Relaxed structures: Pnma ZrGe(001) on P63/mmc MnTe(10-10)

2 cells of ZrGe(001) on 2 of MnTe(10-10), with [1-10] along [1-21-3]; the film is strained by +2.4% and −4.5% in the plane and +0.7% along its normal. The learned potential PET-MAD placed the film on the substrate, for up to three pairs of terminations. DFT then relaxed up to 6 Å on each side of the interface, with the rest of the substrate held and the rest of the film rigid, and the same atoms of each slab alone.

The interface (20 Ge, 28 Mn, 28 Te and 20 Zr atoms), relaxed in r2SCAN+rVV10:
96
Lattice="4.1127 6.5714 0 -4.1127 6.5714 0 0 0 51.84" pbc="T T F"
Te -2.048 8.217 6.762
Te 2.064 8.217 6.762
Mn 0.006 0.162 8.159
Mn 0.007 3.128 8.161
Mn 0.005 6.733 8.159
Mn 0.007 9.7 8.161
Te -2.053 4.931 9.226
Te 2.06 4.931 9.226
Te 0 1.643 10.624
Te 0 8.214 10.624
Mn -2.058 3.305 11.782
Mn 2.054 3.305 11.782
Mn -2.057 6.56 11.785
Mn 2.055 6.56 11.785
Te 0 4.928 13.03
Te 0 11.5 13.03
Te -2.056 8.214 14.218
Te 2.056 8.214 14.218
Mn 0 0 15.405
Mn 0 3.286 15.405
Mn 0 6.571 15.405
Mn 0 9.857 15.405
Te -2.056 4.928 16.592
Te 2.056 4.928 16.592
Te 0 1.643 17.779
Te 0 8.214 17.779
Mn -2.056 3.286 18.966
Mn 2.056 3.286 18.966
Mn -2.056 6.571 18.966
Mn 2.056 6.571 18.966
Te 0 4.928 20.154
Te 0 11.5 20.154
Te -2.056 8.214 21.341
Te 2.056 8.214 21.341
Mn 0 0 22.528
Mn 0 3.286 22.528
Mn 0 6.571 22.528
Mn 0 9.857 22.528
Te -2.056 4.928 23.715
Te 2.056 4.928 23.715
Te 0 1.643 24.903
Te 0 8.214 24.903
Mn -2.033 3.27 26.131
Mn 2.033 3.278 26.104
Mn -1.995 6.564 26.068
Mn 1.996 6.593 26.108
Te -0.018 11.578 27.223
Te 0.019 4.872 27.26
Te 2.039 8.256 28.548
Te -2.005 8.19 28.605
Mn 0.114 6.411 29.527
Mn -0.106 9.981 29.473
Mn 4.058 6.584 29.583
Mn 0.338 2.748 30.537
Te -2.098 4.815 30.627
Te 2.177 5.092 31.031
Zr -3.692 6.376 32.811
Ge 1.064 2.352 33.001
Zr -1.574 3.192 33.004
Ge -0.936 5.772 33.158
Ge 2.025 7.342 33.946
Ge 0.01 10.588 33.997
Zr 1.391 4.748 34.138
Zr -0.732 8.069 34.282
Zr 0.205 2.002 35.637
Zr -1.869 5.281 35.683
Ge 3.645 5.995 35.662
Ge 1.6 9.271 35.728
Ge 0.593 4.371 36.798
Zr 1.278 6.925 36.941
Ge -1.473 7.658 36.863
Zr -0.786 10.225 36.943
Zr -1.717 3.137 38.359
Zr -3.773 6.423 38.359
Ge 1.014 2.409 38.478
Ge -1.042 5.695 38.478
Ge 2.042 7.338 39.564
Ge -0.014 10.624 39.564
Zr 1.368 4.782 39.681
Zr -0.688 8.067 39.681
Zr 0.22 1.987 41.069
Zr -1.836 5.273 41.069
Ge 3.648 5.999 41.175
Ge 1.592 9.285 41.175
Ge 0.536 4.335 42.325
Ge -1.521 7.62 42.325
Zr 1.227 6.912 42.371
Zr -0.829 10.198 42.371
Zr -1.741 3.148 43.762
Zr -3.797 6.434 43.762
Ge 0.941 2.362 44.361
Ge -1.116 5.648 44.361
Zr 1.521 4.875 44.924
Zr -0.535 8.161 44.924
Ge 2.077 7.411 45.011
Ge 0.02 10.697 45.011

The strained slab of Pnma ZrGe(001) alone (20 Ge and 20 Zr atoms), relaxed in r2SCAN+rVV10:
40
Lattice="4.1127 6.5714 0 -4.1127 6.5714 0 0 0 25.6" pbc="T T F"
Ge 1.124 2.49 6.72
Ge -0.932 5.775 6.72
Zr -1.497 3.23 6.846
Zr -3.553 6.516 6.846
Ge 2.02 7.311 7.575
Ge -0.037 10.597 7.575
Zr 1.362 4.772 8.065
Zr -0.694 8.057 8.065
Zr 0.23 1.987 9.406
Zr -1.827 5.273 9.406
Ge 3.69 5.987 9.481
Ge 1.634 9.273 9.481
Ge 0.613 4.352 10.65
Zr 1.32 6.928 10.69
Ge -1.443 7.638 10.65
Zr -0.737 10.213 10.69
Zr -1.687 3.126 12.139
Zr -3.743 6.411 12.139
Ge 1.044 2.398 12.258
Ge -1.012 5.683 12.258
Ge 2.072 7.327 13.344
Ge 0.016 10.613 13.344
Zr 1.398 4.77 13.461
Zr -0.658 8.056 13.461
Zr 0.25 1.976 14.849
Zr -1.806 5.261 14.849
Ge 3.678 5.988 14.955
Ge 1.622 9.273 14.955
Ge 0.566 4.323 16.105
Ge -1.49 7.609 16.105
Zr 1.257 6.9 16.151
Zr -0.799 10.186 16.151
Zr -1.711 3.137 17.542
Zr -3.767 6.422 17.542
Ge 0.971 2.351 18.141
Ge -1.086 5.636 18.141
Zr 1.551 4.863 18.704
Zr -0.505 8.149 18.704
Ge 2.107 7.399 18.791
Ge 0.051 10.685 18.791
